Relaxed structures from a DFT study of Si2Cl6 adsorbed on bare monoclinic HfO2(-111)

They can include metastable forms and reference structures, such as a clean host or a free molecule. Learned potentials proposed many of the starting structures, and made any amorphous part.

A slab (Cl6Hf36O72Si2), relaxed in r2SCAN+rVV10 with the first 36 atoms held:
116
Lattice="11.8704 0 0 -4.9449 11.0328 0 0 0 30" pbc="T T F"
O 7.925 3.174 5
O 2.319 6.852 5
O -3.286 10.529 5
O 10.59 0.415 5.448
O 4.985 4.093 5.448
O -0.62 7.771 5.448
O 4.385 0.5 5.553
O -1.22 4.177 5.553
O 5.045 7.855 5.553
O 8.164 0.628 5.949
Hf 9.442 2.306 5.904
O 2.559 4.306 5.949
Hf 3.837 5.984 5.904
O -3.046 7.983 5.949
Hf -1.768 9.662 5.904
O 1.771 1.988 6.135
O 8.036 5.665 6.135
O 2.431 9.343 6.135
Hf 3.791 2.556 6.16
Hf -1.815 6.234 6.16
Hf 4.451 9.911 6.16
Hf 6.25 0.095 6.445
Hf 0.579 0.316 6.425
Hf 0.645 3.773 6.445
Hf 6.844 3.994 6.425
Hf 6.91 7.45 6.445
Hf 1.239 7.671 6.425
O 5.826 2.099 6.943
O 0.221 5.776 6.943
O 6.486 9.454 6.943
O -0.571 2.208 7.154
O 5.695 5.886 7.154
O 0.089 9.564 7.154
O 8.513 3.061 7.492
O 2.908 6.738 7.492
O -2.697 10.416 7.492
O 3.739 2.896 8.127
O -1.864 6.564 8.124
O 4.394 10.273 8.131
O 6.645 0.186 8.502
O 1.028 3.855 8.499
O 7.296 7.531 8.491
O 0.226 0.278 8.733
O 6.491 3.933 8.737
O 0.893 7.625 8.729
Hf 5.498 2.019 9.041
Hf -0.115 5.703 9.029
Hf 6.131 9.393 9.039
O 4.218 0.43 9.178
O -1.394 4.109 9.221
O 4.872 7.786 9.161
Hf -0.295 2.254 9.306
Hf 5.985 5.92 9.262
Hf 0.382 9.603 9.275
Hf 8.529 3.522 9.506
Hf 2.94 7.228 9.493
Hf -2.667 10.883 9.472
O 9.651 1.678 9.605
O 4.046 5.349 9.577
O -1.558 9.031 9.565
Hf 2.777 3.771 9.723
Hf -2.837 7.442 9.718
Hf 8.374 0.082 9.775
O 1.768 1.835 10.041
O 8.037 5.505 10.035
O 2.425 9.202 10.055
O -3.969 9.281 10.235
O 7.225 1.922 10.315
O 1.624 5.599 10.264
O 4.483 2.856 10.631
O -1.072 6.591 10.625
O 5.129 10.203 10.643
O 6.014 6.446 11.248
O -0.21 2.779 11.34
O 0.414 10.092 11.282
O 3.227 7.238 11.597
O -2.34 10.95 11.598
O 8.855 3.565 11.665
O 2.42 3.67 11.825
O -3.18 7.394 11.786
O 8.044 0.024 11.888
Hf 1.481 1.71 12.2
O 0.206 0.134 12.25
Hf 7.649 5.49 12.301
Hf 2.015 5.683 12.313
Hf 2.091 9.14 12.346
Hf -3.607 9.367 12.294
Hf 7.615 2.017 12.423
O 6.444 3.82 12.455
Hf 4.456 3.232 12.595
Hf -1.128 6.953 12.583
O 0.898 7.463 12.629
Hf 5.153 10.575 12.651
O 0.114 5.123 12.806
O 6.381 8.815 12.762
O 5.687 1.496 12.859
Hf -1.263 3.587 12.868
Hf 5.072 7.163 12.851
Hf -0.508 10.83 12.882
O 9.591 1.59 13.186
O 3.875 5.272 13.197
O -2.339 5.44 13.203
O -1.719 8.966 13.182
O 3.241 1.678 13.31
O 3.946 8.992 13.299
O 6.585 6.27 13.747
O 1.001 9.946 13.771
O 0.274 2.317 13.888
Cl 7.767 2.932 15.096
Cl 6.696 10.682 15.079
Si -0.355 1.886 15.344
Cl -1.03 4.148 15.503
Cl 3.41 10.877 15.813
Si 9.248 1.671 16.017
Cl 0.982 1.988 16.885
Cl 9.121 2.204 17.982

A slab (Cl6Hf36O72Si2), relaxed in r2SCAN+rVV10 with the first 36 atoms held:
116
Lattice="11.8704 0 0 -4.9449 11.0328 0 0 0 30" pbc="T T F"
O 7.925 3.174 5
O 2.319 6.852 5
O -3.286 10.529 5
O 10.59 0.415 5.448
O 4.985 4.093 5.448
O -0.62 7.771 5.448
O 4.385 0.5 5.553
O -1.22 4.177 5.553
O 5.045 7.855 5.553
O 8.164 0.628 5.949
Hf 9.442 2.306 5.904
O 2.559 4.306 5.949
Hf 3.837 5.984 5.904
O -3.046 7.983 5.949
Hf -1.768 9.662 5.904
O 1.771 1.988 6.135
O 8.036 5.665 6.135
O 2.431 9.343 6.135
Hf 3.791 2.556 6.16
Hf -1.815 6.234 6.16
Hf 4.451 9.911 6.16
Hf 6.25 0.095 6.445
Hf 0.579 0.316 6.425
Hf 0.645 3.773 6.445
Hf 6.844 3.994 6.425
Hf 6.91 7.45 6.445
Hf 1.239 7.671 6.425
O 5.826 2.099 6.943
O 0.221 5.776 6.943
O 6.486 9.454 6.943
O -0.571 2.208 7.154
O 5.695 5.886 7.154
O 0.089 9.564 7.154
O 8.513 3.061 7.492
O 2.908 6.738 7.492
O -2.697 10.416 7.492
O 3.731 2.915 8.128
O -1.861 6.585 8.116
O 4.4 10.267 8.132
O 6.644 0.177 8.498
O 1.03 3.846 8.493
O 7.299 7.553 8.494
O 0.234 0.277 8.724
O 6.484 3.939 8.738
O 0.89 7.621 8.738
Hf 5.495 2.025 9.036
Hf -0.099 5.693 9.034
Hf 6.135 9.386 9.026
O 4.22 0.423 9.153
O -1.393 4.101 9.205
O 4.867 7.787 9.169
Hf -0.319 2.256 9.267
Hf 5.993 5.936 9.285
Hf 0.39 9.593 9.274
Hf 8.511 3.529 9.5
Hf 2.93 7.197 9.513
Hf -2.648 10.888 9.466
O 9.639 1.675 9.565
O 4.072 5.343 9.608
O -1.554 9.041 9.612
Hf 2.769 3.795 9.746
Hf -2.841 7.432 9.72
Hf 8.362 0.099 9.766
O 1.737 1.848 10.035
O 8.041 5.517 10.021
O 2.45 9.19 10.04
O 7.222 1.916 10.292
O 1.635 5.58 10.264
O -3.968 9.319 10.273
O 4.431 2.801 10.622
O -1.133 6.527 10.586
O 5.185 10.246 10.637
O 6.094 6.564 11.249
O -0.254 2.697 11.345
O 0.459 10.134 11.272
O 2.617 0.021 11.623
O 8.878 3.562 11.615
O 3.253 7.252 11.631
O -3.153 7.392 11.811
O 8.014 0.018 11.86
O 2.424 3.652 11.898
Hf 1.423 1.759 12.123
O 6.45 3.836 12.183
Hf 7.682 5.496 12.335
O 0.84 7.497 12.291
Hf 2.167 9.09 12.287
Hf -3.556 9.388 12.308
Hf 7.636 2.015 12.447
Hf 4.565 3.316 12.544
Hf 2.026 5.713 12.47
Hf -1.101 6.922 12.53
O 0.288 0.163 12.627
Hf 5.185 10.582 12.599
O 0.071 5.103 12.755
O 5.654 1.524 12.948
Hf -1.353 3.546 12.866
O 4.103 5.243 12.943
Hf 5.103 7.176 12.865
O 6.464 8.857 12.893
Hf -0.402 10.728 12.915
O 9.681 1.52 13.011
O -2.306 5.426 13.245
O -1.678 8.986 13.165
O 4.005 9.047 13.278
O 3.112 1.676 13.564
O 6.599 6.239 13.762
O 1.078 9.854 13.763
O 0.341 2.618 13.931
Cl 8.147 3.215 14.641
Cl 2.203 6.464 14.81
Si 2.996 1.844 15.191
Si 0.696 2.204 15.449
Cl 4.275 3.384 15.638
Cl 3.758 0.089 15.939
Cl 11.67 0.434 15.973
Cl 0.144 3.641 16.76
